Relaxed structures from a DFT study of these cases:
- bis(ethylcyclopentadienyl)ruthenium adsorbed on a full inhibitor layer of C6H6 (bound by C6H6 → C6H6*; 2.5 per nm²) on bare Ru(0001)
- the reaction Ru(EtCp)2 → C14H17Ru* + H* (by C-H scission; Ru(EtCp)2 = bis(ethylcyclopentadienyl)ruthenium) at a full inhibitor layer of C6H6 (bound by C6H6 → C6H6*; 2.5 per nm²) on bare Ru(0001)
- bis(ethylcyclopentadienyl)ruthenium adsorbed on a full inhibitor layer of C6H6 (bound by C6H6 → C6H6*; 2.5 per nm²), less one molecule per cell, on bare Ru(0001)
- the reaction Ru(EtCp)2 → C14H17Ru* + H* (by C-H scission; Ru(EtCp)2 = bis(ethylcyclopentadienyl)ruthenium) at a full inhibitor layer of C6H6 (bound by C6H6 → C6H6*; 2.5 per nm²), less one molecule per cell, on bare Ru(0001)

They can include metastable forms and reference structures, such as a clean host or a free molecule. Learned potentials proposed many of the starting structures, and made any amorphous part.

A slab (C32H36Ru101), relaxed in r2SCAN+rVV10 with the first 50 atoms held:
169
Lattice="13.485 0 0 -6.7425 11.6784 0 0 0 27.5" pbc="T T F"
Ru 0 1.557 6
Ru 2.697 1.557 6
Ru 5.394 1.557 6
Ru 8.091 1.557 6
Ru 10.788 1.557 6
Ru -1.349 3.893 6
Ru 1.348 3.893 6
Ru 4.045 3.893 6
Ru 6.742 3.893 6
Ru 9.439 3.893 6
Ru -2.697 6.229 6
Ru 0 6.229 6
Ru 2.697 6.229 6
Ru 5.394 6.229 6
Ru 8.091 6.229 6
Ru -4.046 8.564 6
Ru -1.349 8.564 6
Ru 1.348 8.564 6
Ru 4.045 8.564 6
Ru 6.742 8.564 6
Ru -5.394 10.9 6
Ru -2.697 10.9 6
Ru 0 10.9 6
Ru 2.697 10.9 6
Ru 5.394 10.9 6
Ru 1.348 0.779 8.126
Ru 4.045 0.779 8.126
Ru 6.742 0.779 8.126
Ru 9.439 0.779 8.126
Ru 12.136 0.779 8.126
Ru 0 3.114 8.126
Ru 2.697 3.114 8.126
Ru 5.394 3.114 8.126
Ru 8.091 3.114 8.126
Ru 10.788 3.114 8.126
Ru -1.349 5.45 8.126
Ru 1.348 5.45 8.126
Ru 4.045 5.45 8.126
Ru 6.742 5.45 8.126
Ru 9.439 5.45 8.126
Ru -2.697 7.786 8.126
Ru 0 7.786 8.126
Ru 2.697 7.786 8.126
Ru 5.394 7.786 8.126
Ru 8.091 7.786 8.126
Ru -4.046 10.121 8.126
Ru -1.349 10.121 8.126
Ru 1.348 10.121 8.126
Ru 4.045 10.121 8.126
Ru 6.742 10.121 8.126
Ru 2.694 1.556 10.242
Ru 10.789 1.556 10.241
Ru -1.349 3.895 10.224
Ru 0.005 6.224 10.245
Ru -1.353 8.56 10.242
Ru 1.347 8.567 10.242
Ru 4.045 8.564 10.225
Ru 6.742 8.569 10.243
Ru -2.698 10.9 10.223
Ru -0.003 1.557 10.267
Ru 5.399 1.554 10.25
Ru 8.092 1.558 10.256
Ru 1.348 3.899 10.257
Ru 4.049 3.89 10.257
Ru 6.74 3.894 10.26
Ru 9.439 3.897 10.254
Ru -2.697 6.221 10.267
Ru 2.704 6.228 10.262
Ru 5.39 6.228 10.254
Ru 8.089 6.228 10.253
Ru -4.036 8.563 10.259
Ru -5.391 10.9 10.268
Ru -0.003 10.905 10.265
Ru 2.695 10.897 10.259
Ru 5.398 10.893 10.268
Ru 1.341 0.761 12.305
Ru 4.052 0.818 12.343
Ru 6.793 0.793 12.31
Ru 9.403 0.788 12.284
Ru 12.16 0.772 12.305
Ru 2.731 3.143 12.282
Ru 8.055 3.102 12.307
Ru 10.764 3.096 12.328
Ru 5.394 3.155 12.297
Ru 1.361 5.448 12.312
Ru 4.048 5.388 12.315
Ru 6.773 5.433 12.293
Ru -1.34 5.486 12.347
Ru 9.387 5.488 12.313
Ru 8.104 7.741 12.284
Ru -2.7 7.771 12.307
Ru 0.002 7.787 12.272
Ru 2.665 7.768 12.336
Ru 5.43 7.763 12.346
Ru -1.317 10.098 12.336
Ru 1.345 10.133 12.307
Ru 6.743 10.135 12.308
Ru 0.043 3.086 12.357
Ru -4.076 10.094 12.352
Ru 4.043 10.164 12.353
C -1.17 2.453 14.388
C 11.029 3.116 14.448
C -2.484 4.554 14.421
C -0.014 4.631 14.408
C 4.07 7.185 14.43
C 2.832 9.326 14.397
C 5.3 9.326 14.416
C -2.715 9.473 14.415
C -3.984 11.591 14.416
C -1.514 11.634 14.406
C 3.984 0.666 14.482
C 0.052 3.197 14.495
C -1.275 5.325 14.485
C 2.814 7.885 14.471
C 5.319 7.888 14.488
C 4.065 10.059 14.492
C -3.977 10.156 14.494
C -1.47 10.195 14.469
H 8.265 3.554 14.621
H 1.832 0.423 14.694
H 6.132 0.503 14.679
H 12.346 1.398 14.672
H 10.073 5.044 14.718
H 0.889 5.184 14.683
H 4.07 6.128 14.704
H -2.705 8.416 14.692
H 1.914 9.858 14.665
H 6.213 9.86 14.691
H 3.975 1.671 14.89
H 10.212 2.596 14.931
H 0.946 2.732 14.896
H -1.3 6.322 14.913
H 1.951 7.397 14.911
H 6.192 7.388 14.894
H -4.833 9.633 14.906
H -0.602 9.713 14.906
H 4.061 11.061 14.908
C 7.7 3.033 15.392
H 8.742 1.061 15.595
C 7.971 1.738 15.936
H 6.11 4.53 15.868
C 6.56 3.568 16.064
H 10.727 1.078 16.913
H -1.696 3.362 16.913
H 1.736 10.735 16.878
C 7.001 1.464 16.956
C 6.134 2.604 17.028
H 10.13 5.377 17.17
H -0.692 11.269 17.208
H 12.458 1.003 17.303
Ru 8.163 3.232 17.506
C 11.484 1.36 17.648
C 6.821 0.187 17.717
H 5.298 2.709 17.706
C 11.499 2.87 17.844
C 9.691 4.737 17.923
C 1.349 11.038 17.854
C 10.204 3.458 18.311
H 1.164 10.131 18.43
H 2.131 11.614 18.353
H 11.252 0.836 18.577
H -1.211 3.13 18.578
H 7.911 5.906 18.624
H 6.417 0.422 18.706
C 8.522 5.019 18.693
C 9.331 2.948 19.328
C 8.3 3.909 19.566
H 9.441 2.005 19.842
H 7.494 3.813 20.278

A slab (C18H18Ru100), relaxed in r2SCAN+rVV10 with the first 50 atoms held:
136
Lattice="13.485 0 0 -6.7425 11.6784 0 0 0 22.5" pbc="T T F"
Ru 0 1.557 6
Ru 2.697 1.557 6
Ru 5.394 1.557 6
Ru 8.091 1.557 6
Ru 10.788 1.557 6
Ru -1.349 3.893 6
Ru 1.348 3.893 6
Ru 4.045 3.893 6
Ru 6.742 3.893 6
Ru 9.439 3.893 6
Ru -2.697 6.229 6
Ru 0 6.229 6
Ru 2.697 6.229 6
Ru 5.394 6.229 6
Ru 8.091 6.229 6
Ru -4.046 8.564 6
Ru -1.349 8.564 6
Ru 1.348 8.564 6
Ru 4.045 8.564 6
Ru 6.742 8.564 6
Ru -5.394 10.9 6
Ru -2.697 10.9 6
Ru 0 10.9 6
Ru 2.697 10.9 6
Ru 5.394 10.9 6
Ru 1.348 0.779 8.126
Ru 4.045 0.779 8.126
Ru 6.742 0.779 8.126
Ru 9.439 0.779 8.126
Ru 12.136 0.779 8.126
Ru 0 3.114 8.126
Ru 2.697 3.114 8.126
Ru 5.394 3.114 8.126
Ru 8.091 3.114 8.126
Ru 10.788 3.114 8.126
Ru -1.349 5.45 8.126
Ru 1.348 5.45 8.126
Ru 4.045 5.45 8.126
Ru 6.742 5.45 8.126
Ru 9.439 5.45 8.126
Ru -2.697 7.786 8.126
Ru 0 7.786 8.126
Ru 2.697 7.786 8.126
Ru 5.394 7.786 8.126
Ru 8.091 7.786 8.126
Ru -4.046 10.121 8.126
Ru -1.349 10.121 8.126
Ru 1.348 10.121 8.126
Ru 4.045 10.121 8.126
Ru 6.742 10.121 8.126
Ru 2.696 1.557 10.243
Ru 10.79 1.556 10.242
Ru -1.35 3.894 10.224
Ru 0.006 6.226 10.243
Ru -1.352 8.56 10.242
Ru 1.348 8.568 10.242
Ru 4.046 8.564 10.224
Ru 6.744 8.567 10.242
Ru -2.697 10.901 10.224
Ru -0.004 1.557 10.266
Ru 5.398 1.553 10.254
Ru 8.092 1.559 10.254
Ru 1.348 3.899 10.258
Ru 4.048 3.891 10.255
Ru 6.743 3.892 10.26
Ru 9.442 3.896 10.252
Ru -2.696 6.223 10.266
Ru 2.706 6.228 10.266
Ru 5.391 6.227 10.253
Ru 8.089 6.229 10.254
Ru -4.036 8.563 10.258
Ru -5.39 10.902 10.268
Ru -0.004 10.905 10.265
Ru 2.694 10.896 10.259
Ru 5.399 10.893 10.266
Ru 1.337 0.767 12.306
Ru 4.051 0.819 12.345
Ru 6.8 0.804 12.318
Ru 9.398 0.791 12.284
Ru 12.158 0.769 12.305
Ru 0.039 3.093 12.346
Ru 2.73 3.144 12.284
Ru 8.054 3.103 12.297
Ru 10.755 3.095 12.343
Ru 5.406 3.154 12.298
Ru 1.364 5.45 12.307
Ru 4.047 5.388 12.318
Ru 6.778 5.419 12.298
Ru -1.339 5.486 12.342
Ru 9.388 5.481 12.316
Ru 8.107 7.742 12.283
Ru -2.697 7.771 12.307
Ru 0.003 7.786 12.272
Ru 2.666 7.769 12.339
Ru 5.433 7.762 12.346
Ru -4.075 10.095 12.347
Ru -1.316 10.098 12.34
Ru 1.343 10.131 12.305
Ru 6.744 10.137 12.307
Ru 4.043 10.161 12.347
C -1.293 2.44 14.411
C -2.583 4.546 14.42
C -0.111 4.606 14.406
C 4.083 7.16 14.417
C 2.838 9.297 14.409
C 5.307 9.304 14.408
C -2.708 9.483 14.41
C -3.972 11.605 14.409
C -1.502 11.641 14.418
C 3.998 0.677 14.484
C 10.92 3.113 14.483
C -0.058 3.171 14.485
C -1.365 5.312 14.477
C 2.825 7.858 14.473
C 5.331 7.866 14.484
C 4.069 10.033 14.486
C -3.969 10.168 14.486
C -1.461 10.203 14.475
H 1.846 0.439 14.684
H 6.148 0.506 14.692
H 12.222 1.383 14.686
H 9.974 5.051 14.696
H 0.795 5.151 14.686
H 4.088 6.103 14.69
H -2.7 8.427 14.688
H 1.924 9.827 14.689
H 6.219 9.841 14.683
H 3.985 1.681 14.891
H 10.063 2.589 14.892
H 0.824 2.7 14.906
H -1.385 6.303 14.916
H 1.967 7.362 14.913
H 6.201 7.367 14.895
H -4.824 9.651 14.907
H -0.598 9.717 14.916
H 4.061 11.032 14.908
